Relaxed structures: amorphous B56Al44 oxynitride with 28% N

A learned potential made each cell by melting and quenching, and DFT then relaxed it at 0 K.

A cell of the glass, with its volume free (Al19B25N16O42), relaxed in r2SCAN+rVV10:
102
Lattice="10.3445 0 0 0 10.3445 0 0 0 10.3445" pbc="T T T"
Al 7.945 6.652 0.099
B 0.137 7.334 0.134
N 7.757 10.012 0.111
Al 7.795 1.427 0.326
O 4.482 1.533 0.486
N 0.923 6.238 0.632
O 0.084 8.657 0.591
Al 5.086 6.828 0.877
B 9.647 2.788 1.011
Al 4.304 10.155 1.02
B 4.279 4.199 1.245
O 6.525 2.528 1.281
O 0.132 3.784 1.285
N 3.67 5.493 1.269
N 2.582 9.864 1.453
B 5.245 1.942 1.67
O 8.679 6.733 1.708
N 4.469 8.28 1.813
O 8.837 2.163 1.934
Al 9.908 5.351 1.891
B 3.068 8.644 1.975
Al 0.978 9.251 1.998
O 4.422 3.242 2.264
Al 2.261 6.121 2.409
O 6.309 6.423 2.371
N 5.19 0.725 2.482
O 2.077 7.861 2.601
B 7.747 6.179 2.747
O 8.288 4.781 2.755
O 0.752 5.507 3.206
Al 5.474 7.858 3.325
O 0.088 9.799 3.34
Al 8.257 3.131 3.395
B 5.044 0.256 3.719
O 6.899 8.848 3.716
Al 3.758 3.727 3.873
N 3.315 5.502 3.88
O 8.078 6.799 4.036
O 2.186 2.983 4.24
O 4.444 9.369 4.27
O 6.749 3.021 4.362
O 9.893 3.349 4.435
B 7.644 8.007 4.434
O 8.588 1.482 4.461
Al 0.998 4.429 4.534
B 0.516 10.051 4.602
B 9.856 1.952 4.653
B 4.457 5.653 4.653
N 0.658 1.183 4.921
O 5.275 6.762 4.854
O 5.31 0.821 5.018
B 1.842 1.931 5.133
O 4.916 4.296 5.139
Al 7.037 1.467 5.392
B 6.313 3.822 5.535
N 0.838 9.072 5.539
B 4.672 9.964 5.538
O 7.553 8.074 5.895
N 7.111 4.902 6.073
O 1.414 4.97 6.112
O 2.706 1.85 6.179
Al 6.528 6.586 6.251
B 1.195 8.134 6.309
O 7.438 0.097 6.372
O 6.309 2.659 6.616
O 4.387 9.603 6.749
B 2.125 5.87 6.803
B 7.505 9.207 6.815
B 8.171 4.651 6.986
O 1.601 7.16 7.078
O 3.411 5.689 7.248
B 2.397 1.884 7.53
N 8.488 3.336 7.533
O 8.706 5.857 7.489
O 5.462 6.874 7.586
B 7.193 2.747 7.773
N 1.107 1.904 8.116
B 4.329 6.365 8.054
O 7.458 8.809 8.102
O 3.619 1.603 8.245
O 1.981 9.917 8.343
Al 3.675 10.088 8.271
B 0.896 0.449 8.36
Al 10.049 3.109 8.539
O 10.001 10.306 8.546
B 9.56 5.963 8.568
N 0.101 4.912 8.922
N 6.626 2.361 9.044
Al 4.76 2.347 9.319
O 4.082 6.41 9.439
N 9.448 7.214 9.419
O 2.345 4.658 9.646
Al 6.491 9.11 9.552
Al 9.17 9.222 9.569
O 4.784 9.652 9.57
B 1.117 5.231 9.885
O 9.336 2.336 10.071
B 3.559 5.19 10.086
N 4.69 4.038 10.184
O 7.682 4.992 10.226
O 6.427 7.472 10.242
Al 6.564 3.773 10.273

A cell of the glass, with its volume free (Al20B25N17O42), relaxed in r2SCAN+rVV10:
104
Lattice="10.4146 0 0 0 10.4146 0 0 0 10.4146" pbc="T T T"
N 2.059 10.118 0
B 1.124 5.786 0.069
O 4.755 5.797 0.072
O 6.845 7.74 0.111
N 4.383 8.878 0.24
O 2.099 4.967 0.37
O 1.133 7.215 0.365
O 4.035 2.902 0.543
B 2.984 9.153 0.489
B 8.028 8.426 0.579
O 7.179 3.913 0.664
Al 9.051 4.382 0.71
Al 5.372 7.064 1.072
O 8.588 5.942 1.439
O 3.665 1.04 1.732
B 4.277 2.305 1.792
O 2.775 8.7 1.804
N 7.993 9.23 1.777
O 9.802 3.385 1.887
Al 1.157 8.039 2.037
Al 6.27 4.216 2.182
O 0.003 9.324 2.234
B 6.633 9.45 2.234
Al 4.315 9.774 2.233
O 5.957 0.157 2.33
B 9.218 9.897 2.258
O 5.757 8.292 2.434
O 5.847 5.898 2.513
B 9.028 6.38 2.613
O 0.055 6.611 2.694
N 4.994 2.945 2.82
O 9.156 0.724 2.988
Al 8.983 2.571 3.1
O 7.521 3.635 3.462
N 8.277 6.661 3.777
O 1.768 7.539 3.781
Al 6.382 7.057 3.865
O 3.658 9.643 3.898
B 0.675 6.716 3.961
B 5.136 2.422 4.15
Al 9.987 0.603 4.675
O 6.758 8.735 4.664
O 9.449 2.335 4.798
B 7.15 3.72 4.823
O 4.352 7.11 4.751
N 4.849 1.206 4.874
B 7.915 9.192 4.877
B 4.183 10.394 4.928
B 9.037 6.57 4.962
Al 3.018 8.242 4.968
N 0.024 6.201 5.077
N 9.178 9.47 5.24
N 5.935 3.108 5.253
O 1.127 0.843 5.433
O 6.19 6.066 5.501
B 4.795 6.145 5.62
O 8.021 4.295 5.733
B 5.863 1.601 5.924
O 6.979 0.75 6.046
O 3.909 9.691 6.097
O 8.462 6.962 6.207
O 1.957 7.81 6.324
B 1.433 1.719 6.445
Al 9.324 3.228 6.355
N 4.202 5.239 6.504
Al 0.623 6.246 6.796
Al 7.324 5.723 6.93
Al 9.045 8.555 6.936
B 7.893 0.639 7.074
N 2.698 1.871 7.051
O 0.415 2.519 7.069
Al 5.149 3.753 7.103
O 5.375 1.936 7.317
O 8.571 1.818 7.414
O 9.739 4.829 7.439
B 3.158 4.954 7.417
B 1.361 8.486 7.382
Al 3.282 0.168 7.483
O 1.906 5.384 7.542
O 8.173 9.875 7.67
N 0.101 7.78 7.784
O 6.648 4.311 7.964
N 1.85 9.602 8.026
B 2.719 2.703 8.251
O 7.204 6.882 8.3
N 3.627 3.862 8.378
B 5.49 1.349 8.617
Al 10.011 1.921 8.631
O 5.777 8.778 8.669
B 9.798 4.58 8.81
N 4.439 0.414 9.007
B 6.604 7.759 9.079
O 0.048 0.396 9.198
B 1.255 10.173 9.237
O 6.45 1.805 9.411
O 2.015 2.284 9.36
Al 7.255 3.356 9.38
N 9.158 3.416 9.407
Al 10.214 7.391 9.548
B 4.9 9.484 9.475
N 10.286 5.537 9.762
Al 3.665 4.505 10.182
O 9.049 8.432 10.163
Al 3.055 1.277 10.412

A cell of the glass, with its volume free (Al19B25N16O42), relaxed in r2SCAN+rVV10:
102
Lattice="10.483 0 0 0 10.483 0 0 0 10.483" pbc="T T T"
Al 2.141 1.416 0.149
B 1.366 8.016 0.104
B 2.319 4.284 0.22
Al 4.772 2.958 0.693
N 2.86 3.038 0.837
O 2.761 5.47 0.835
O 8.904 4.036 0.913
O 9.542 10.001 0.933
B 8.406 0.32 1
N 1.808 8.775 1.293
O 1.362 0.893 1.698
N 3.905 7.52 1.686
O 6.942 8.111 1.89
B 3.101 8.739 1.854
O 8.228 1.12 2.07
Al 0.451 9.694 2.055
N 5.772 3.159 2.357
Al 9.527 4.469 2.488
Al 2.705 6.271 2.541
Al 5.514 7.475 2.516
Al 2.202 3.454 2.571
B 5.807 4.471 2.593
O 0.535 3.669 2.73
O 5.835 5.717 2.804
O 1.023 6.38 2.769
Al 8.334 7.797 2.769
O 10.012 8.355 2.763
O 3.559 9.739 2.754
Al 7.287 2.267 2.905
B 1.814 0.981 2.973
O 9.154 6.195 2.984
B 10.428 7.003 3.277
O 3.128 4.705 3.437
O 2.642 1.957 3.489
O 1.098 0.078 3.74
O 8.383 3.552 3.652
B 4.279 9.604 3.938
N 5.075 8.3 4.242
O 8.027 8.643 4.297
O 2.883 7.212 4.354
O 7.369 1.779 4.668
B 4.228 7.225 4.827
O 0.024 7.317 4.783
N 4.254 0.134 4.924
B 8.189 2.948 4.914
B 0.927 0.272 5.192
Al 3.288 1.653 5.2
Al 3.365 4.789 5.22
Al 9.459 8.635 5.35
Al 6.649 8.513 5.385
Al 1.543 6.963 5.522
N 4.586 6.098 5.6
O 10.402 10.035 5.648
O 1.752 1.104 5.829
O 4.086 3.241 5.777
O 1.705 5.229 5.848
O 8.496 3.221 6.154
O 6.157 10.005 6.23
B 4.73 10.054 6.197
Al 7.04 1.097 6.337
B 5.877 5.846 6.26
N 6.811 6.951 6.277
B 5.466 3.353 6.587
B 0.572 4.638 6.59
O 9.899 5.325 6.686
N 6.242 4.542 6.778
O 1.869 7.999 6.871
N 8.537 8.579 6.92
O 5.791 2.108 6.961
B 2.872 8.758 7.145
O 8.381 0.558 7.227
O 0.852 3.473 7.181
B 7.847 7.345 7.163
N 3.952 9.475 7.184
Al 8.331 4.595 7.341
B 8.939 9.855 7.553
O 8.097 6.411 8.23
N 9.975 9.906 8.591
Al 0.362 3.314 8.828
B 0.115 0.545 8.952
O 9.076 3.837 8.952
N 0.73 1.607 9.449
O 4.899 6.499 9.388
B 7.526 6.892 9.454
O 2.283 7.677 9.644
O 1.412 4.339 9.743
N 7.628 8.287 9.733
B 5.686 5.537 9.94
Al 9.37 8.846 9.961
O 5.389 9.49 9.998
B 6.774 9.409 10.068
O 3.3 0.208 10.202
B 4.656 0.205 10.169
O 7.447 2.632 10.164
B 8.457 3.54 10.23
O 7.019 5.854 10.191
B 6.753 1.448 10.251
N 5.345 1.457 10.348
O 5.178 4.379 10.35
N 7.476 0.197 10.399
Al 3.574 6.871 10.402
O 0.043 7.698 10.442

A cell of the glass, with its volume free (Al20B24N16O42), relaxed in r2SCAN+rVV10:
102
Lattice="10.1118 0 0 0 10.1118 0 0 0 10.1118" pbc="T T T"
Al 4.088 2.974 0.245
O 5.203 4.532 0.272
B 9.432 8.71 0.253
O 9.357 5.817 0.392
O 2.019 5.379 0.474
O 4.087 1.159 0.613
N 5.044 9.313 0.636
Al 0.78 6.669 0.67
B 5.409 7.936 0.678
B 4.69 5.736 0.77
O 8.897 2.206 0.927
Al 0.369 2.953 1.335
O 6.506 7.487 1.417
N 8.881 8.251 1.526
B 4.758 0.192 1.627
O 3.137 3.342 1.812
B 7.777 7.323 1.812
B 8.501 1.224 1.892
N 1.392 1.688 2.092
O 4.2 5.739 2.107
O 7.216 1.03 2.204
O 0.504 4.378 2.311
Al 2.296 5.164 2.301
N 1.545 7.006 2.361
N 9.505 0.324 2.457
B 0.83 0.476 2.572
B 2.502 2.381 2.613
B 8.778 9.191 2.581
O 8.077 6.42 2.816
B 1.687 8.249 2.787
O 6.027 4.521 2.859
N 4.738 0.172 3.004
Al 9.131 4.959 3.025
N 1.757 9.573 3.132
B 5.095 5.425 3.224
O 8.135 3.577 3.34
Al 6.476 0.084 3.526
B 6.8 3.628 3.558
O 7.797 8.884 3.574
Al 3.233 0.326 4.026
O 2.827 2.141 3.963
O 2.575 4.763 4.002
O 6.151 2.786 4.416
O 9.539 5.719 4.527
N 4.925 6.104 4.452
Al 8.526 7.242 4.463
O 9.82 8.353 5.045
Al 3.163 5.998 5.101
B 5.787 7.022 5.145
O 2.803 7.834 5.149
O 6.647 0.638 5.186
Al 2.406 3.441 5.292
B 6.787 2.013 5.386
O 7.16 6.655 5.517
O 0.619 3.699 5.603
N 5.305 8.284 5.589
O 9.78 1.264 5.74
B 10.089 5.111 5.739
O 3.468 0.166 5.77
Al 1.151 7.818 5.954
B 3.914 8.196 6.037
N 0.991 6.091 6.231
Al 9.532 9.775 6.159
O 7.458 2.563 6.387
Al 9.255 2.808 6.373
O 3.563 2.451 6.518
O 8.887 4.654 6.53
B 4.053 1.131 6.586
N 3.052 4.871 6.578
Al 6.227 9.52 6.665
O 8.015 9.264 6.856
B 1.836 5.399 7.149
Al 7.479 5.596 7.089
O 0.828 9.079 7.169
O 3.645 7.692 7.291
N 5.185 0.778 7.387
Al 4.162 3.881 7.638
N 5.672 5.261 7.925
O 9.438 2.53 8.239
O 6.128 8.378 8.188
Al 4.964 7.058 8.293
B 5.811 1.596 8.362
O 1.337 5.239 8.405
N 8.253 6.598 8.432
Al 7.869 8.336 8.356
O 5.138 2.769 8.768
Al 1.412 9.526 8.764
B 0.491 2.262 8.926
O 1.081 1.097 9.002
O 6.973 1.376 9.017
O 3.063 3.764 9.127
B 6.173 4.672 9.177
O 3.082 9.522 9.185
Al 8.063 2.648 9.435
B 1.876 4.484 9.448
N 7.552 4.406 9.47
B 8.449 5.644 9.455
O 8.731 9.377 9.47
O 0.867 3.336 9.806
O 0.663 8.352 10.02
B 4.018 9.963 9.972
N 4.694 6.906 10.111

A cell of the glass, with its volume free (Al19B25N16O42), relaxed in r2SCAN+rVV10:
102
Lattice="10.3003 0 0 0 10.3003 0 0 0 10.3003" pbc="T T T"
O 7.23 1.901 0.041
N 5.938 5.802 0.155
B 5.118 9.054 0.175
B 3.699 2.899 0.317
B 7.245 6.37 0.323
O 6.501 9.173 0.396
O 5.127 2.953 0.519
O 1.24 8.208 0.566
Al 1.531 1.13 0.74
B 1.493 6.792 0.744
B 6.474 2.716 0.772
N 3.181 4.174 0.868
N 10.113 0.371 1.062
O 4.218 9.251 1.194
O 8.127 6.106 1.251
Al 5.227 4.616 1.408
N 0.822 6.004 1.647
O 0.934 2.541 1.831
O 6.866 3.603 1.762
Al 1.499 4.295 1.853
Al 0.673 9.234 1.929
B 3.626 10.189 1.985
O 2.213 10.238 2.081
Al 9.417 6.268 2.447
O 4.332 0.839 2.635
O 8.187 1.633 2.638
O 9.634 8.109 2.575
Al 10.027 1.419 2.709
O 6.213 7.754 2.814
O 9.674 4.496 2.94
Al 8.271 3.417 3.038
O 4.668 5.178 2.989
B 9.08 9.215 3.216
N 7.736 9.639 3.389
O 10.164 10.079 3.494
B 7.525 0.785 3.56
O 2.031 4.321 3.582
Al 5.029 6.784 3.599
B 6.5 8.85 3.551
O 8.311 6.405 4.03
Al 3.676 4.237 4.211
N 3.616 7.718 4.173
Al 4.811 1.072 4.271
N 9.709 2.469 4.338
O 7.273 4.248 4.253
Al 0.451 3.969 4.405
B 7.317 5.652 4.433
O 4.78 2.936 4.535
N 6.698 1.298 4.586
N 5.627 9.312 4.652
B 4.472 8.579 5.039
O 6.11 6.123 5.051
Al 6.473 2.966 5.242
O 3.403 0.926 5.426
B 2.992 7.582 5.477
B 9.398 2.287 5.689
O 1.722 3.415 5.843
O 3.695 5.125 5.796
O 10.284 5.134 5.753
O 1.764 6.988 5.778
Al 6.72 10.101 6.055
O 8.453 0.086 6.324
Al 1.91 1.731 6.323
O 8.28 2.874 6.277
O 0.432 9.534 6.304
B 9.771 0.151 6.403
Al 1.924 5.147 6.353
N 3.89 8.313 6.358
O 0.043 1.503 6.475
Al 5.3 5.347 6.521
B 9.349 5.751 6.516
B 3.995 0.821 6.782
O 6.256 3.844 6.782
O 5.325 0.576 6.92
O 9.355 7.091 6.912
Al 0.675 7.955 6.872
O 8.211 5.208 7.111
O 6.768 8.591 7.153
B 7.707 3.776 7.286
N 2.968 1.171 7.676
Al 7.557 7.087 7.726
Al 5.084 8.193 7.707
N 5.764 6.385 7.939
O 1.604 5.499 7.979
N 1.425 7.902 8.488
O 7.874 3.366 8.614
B 1.848 6.583 8.781
O 4.148 4.97 9.043
B 2.675 0.922 9.052
B 5.308 5.746 9.165
O 9.241 1.462 9.298
B 8.137 2.25 9.348
O 4.656 8.762 9.258
B 1.545 8.865 9.533
O 7.685 7.384 9.564
N 1.79 10.226 9.579
O 8.678 9.508 9.758
B 7.602 8.76 10.03
N 2.967 1.872 10.117
B 3.204 5.133 10.084
N 2.449 6.314 10.066
B 9.336 0.36 10.191

A cell of the glass, with its volume free (Al20B25N17O42), relaxed in r2SCAN+rVV10:
104
Lattice="10.6977 0 0 0 10.6977 0 0 0 10.6977" pbc="T T T"
B 5.962 9.677 0.117
O 0.536 10.684 0.052
B 8.116 8.783 0.284
O 2.374 6.706 0.373
O 7.557 7.524 0.619
N 9.477 9.046 0.593
O 5.704 6.238 0.665
B 9.091 4.861 1.034
N 2.934 9.621 1.11
O 5.728 10.148 1.362
O 10.178 4.23 1.568
Al 1.301 10.321 1.555
Al 2.468 7.868 1.659
B 10.112 8.447 1.763
O 0.802 8.581 1.83
O 7.987 5.021 1.919
Al 6.849 6.481 2.048
Al 4.218 10.323 2.193
O 9.606 0.761 2.428
B 4.572 2.644 2.575
O 5.981 2.791 2.573
O 3.395 6.943 2.815
O 1.283 0.781 2.883
N 4.164 1.298 2.909
N 3.585 3.629 2.896
B 10.651 4.12 2.862
N 9.475 7.869 2.886
Al 4.122 5.375 3.036
B 10.654 1.402 3.225
O 0.436 2.843 3.2
Al 7.03 4.094 3.184
O 7.076 7.864 3.315
N 5.915 5.531 3.36
B 8.297 8.501 3.399
Al 2.392 2.106 3.504
B 8.828 0.481 3.593
O 0.025 5.172 3.709
O 3.939 9.41 3.684
O 7.632 1.258 3.83
Al 5.825 1.357 3.939
Al 10.518 6.861 4.099
O 8.369 9.761 4.067
O 1.451 7.583 4.342
N 9.952 1.098 4.615
O 7.974 3.725 4.625
B 4.877 9.27 4.634
Al 6.365 6.673 4.725
Al 3.161 7.176 4.679
O 3.563 5.415 4.845
Al 3.856 3.664 4.943
O 5.766 10.346 4.884
O 5.372 2.65 5.197
O 8.09 6.253 5.155
N 4.934 7.94 5.227
Al 8.611 2.206 5.307
N 2.555 2.486 5.269
O 0.95 10.166 5.35
B 10.587 0.231 5.604
Al 7.387 10.217 5.704
O 10.187 7.565 5.769
Al 0.989 8.514 5.857
Al 8.158 4.744 6.213
O 7.446 1.229 6.327
B 1.987 2.822 6.492
N 5.855 6.167 6.5
Al 8.597 7.343 6.491
O 2.501 7.801 6.509
O 9.256 3.344 6.64
B 5.151 7.383 6.575
O 7.634 8.763 6.569
O 9.827 0.051 6.793
Al 6.069 2.281 6.834
O 0.674 2.402 6.814
O 6.717 3.992 7.094
B 10.495 3.345 7.284
B 5.774 5.023 7.309
N 2.518 3.782 7.469
O 8.671 5.941 7.572
B 3.14 7.971 7.717
O 0.507 9.073 7.737
N 4.542 7.951 7.766
B 10.198 10.06 7.908
N 4.986 1.571 7.985
N 0.153 4.354 8.243
B 3.433 4.662 8.171
O 4.778 4.742 8.191
B 1.548 4.526 8.286
B 3.984 0.94 8.462
B 0.873 8.064 8.673
N 2.479 5.457 8.948
Al 9.763 5.654 8.942
O 2.995 0.272 8.992
N 2.332 8.039 9
B 5.341 8.126 8.964
O 0.012 7.16 9.086
O 9.628 10.213 9.109
O 6.37 7.22 9.211
B 2.424 6.638 9.755
N 4.996 9.106 9.918
Al 3.226 9.557 9.995
O 7.307 9.678 10.406
B 10.121 10.028 10.403
O 9.02 5.3 10.471
B 6.469 6.943 10.535
